Relaxed surfaces of Sr4RuO6 (R-3c)

Miller indices refer to the conventional cell with roughly a = 9.7 Å, c = 11.8 Å. A slab's termination, or an adsorbate's site, needn't be the most stable one. Unless it was free, the lattice is the bulk crystal's, which may come from another functional.

A (11-20) slab with H added as an adsorbate (HO24Ru4Sr16, net moment 1 μB), relaxed in r2SCAN with the first 22 atoms held:
45
Lattice="6.8787 0 0 -0.1791 9.6628 0 0 0 23.8585" pbc="T T F"
Sr 0.946 0.699 6.699
Sr 2.404 4.133 6.699
O 0.352 5.848 6.655
O 2.819 8.646 6.655
Sr 5.025 7.247 7.116
O 2.958 1.81 7.279
O 0.392 3.022 7.279
O 4.66 4.844 7.609
O 5.389 9.65 7.61
Sr 5.114 2.416 8.005
Ru 3.519 0.002 8.203
Ru 6.71 4.829 8.203
Sr 1.585 7.247 8.222
O 1.783 4.893 8.914
O 1.388 9.601 8.914
O 6.324 6.572 9.246
O 3.726 7.922 9.246
Sr 1.675 2.416 9.652
O 4.012 1.077 9.836
O 6.216 3.754 9.836
Sr 4.099 5.472 10.051
Sr 5.95 9.022 10.051
Sr 0.691 5.453 11.319
Sr 2.513 9.029 11.297
O 0.557 1.068 11.506
O 2.781 3.726 11.49
Sr 5.084 2.452 11.679
O 0.254 7.924 12.129
O 2.886 6.599 12.151
O 4.81 9.611 12.445
O 5.257 4.922 12.473
Ru 0.057 0.034 13.137
Ru 3.272 4.838 13.181
Sr 5.004 7.255 13.173
Sr 1.693 2.444 13.302
O 2.121 0.029 13.739
O 1.261 4.86 13.839
O 6.382 1.854 14.023
O 3.788 3.094 14.203
Sr 1.531 7.32 14.2
Sr 5.905 4.13 14.627
Sr 4.372 0.742 14.656
O 6.237 8.696 14.705
O 3.825 5.999 14.969
H 3.384 5.457 15.63

A (11-20) slab with H added as an adsorbate (HO24Ru4Sr16, net moment 1 μB), relaxed in HSE06+D4 with the first 22 atoms held:
45
Lattice="6.8787 0 0 -0.1791 9.6628 0 0 0 23.8585" pbc="T T F"
Sr 0.946 0.699 6.699
Sr 2.404 4.133 6.699
O 0.352 5.848 6.655
O 2.819 8.646 6.655
Sr 5.025 7.247 7.116
O 2.958 1.81 7.279
O 0.392 3.022 7.279
O 4.66 4.844 7.609
O 5.389 9.65 7.61
Sr 5.114 2.416 8.005
Ru 3.519 0.002 8.203
Ru 6.71 4.829 8.203
Sr 1.585 7.247 8.222
O 1.783 4.893 8.914
O 1.388 9.601 8.914
O 6.324 6.572 9.246
O 3.726 7.922 9.246
Sr 1.675 2.416 9.652
O 4.012 1.077 9.836
O 6.216 3.754 9.836
Sr 4.099 5.472 10.051
Sr 5.95 9.022 10.051
Sr 0.696 5.451 11.295
Sr 2.511 9.033 11.272
O 0.558 1.068 11.486
O 2.784 3.722 11.467
Sr 5.082 2.454 11.648
O 2.889 6.594 12.123
O 0.254 7.936 12.099
O 5.244 4.932 12.439
O 4.824 9.608 12.411
Ru 0.059 0.038 13.096
Ru 3.27 4.838 13.14
Sr 5.006 7.257 13.123
Sr 1.697 2.447 13.268
O 2.112 0.034 13.691
O 1.259 4.861 13.788
O 6.39 1.848 13.972
O 3.79 3.096 14.146
Sr 1.529 7.322 14.138
Sr 4.376 0.749 14.589
Sr 5.904 4.118 14.558
O 6.238 8.699 14.638
O 3.821 6 14.903
H 3.391 5.477 15.581
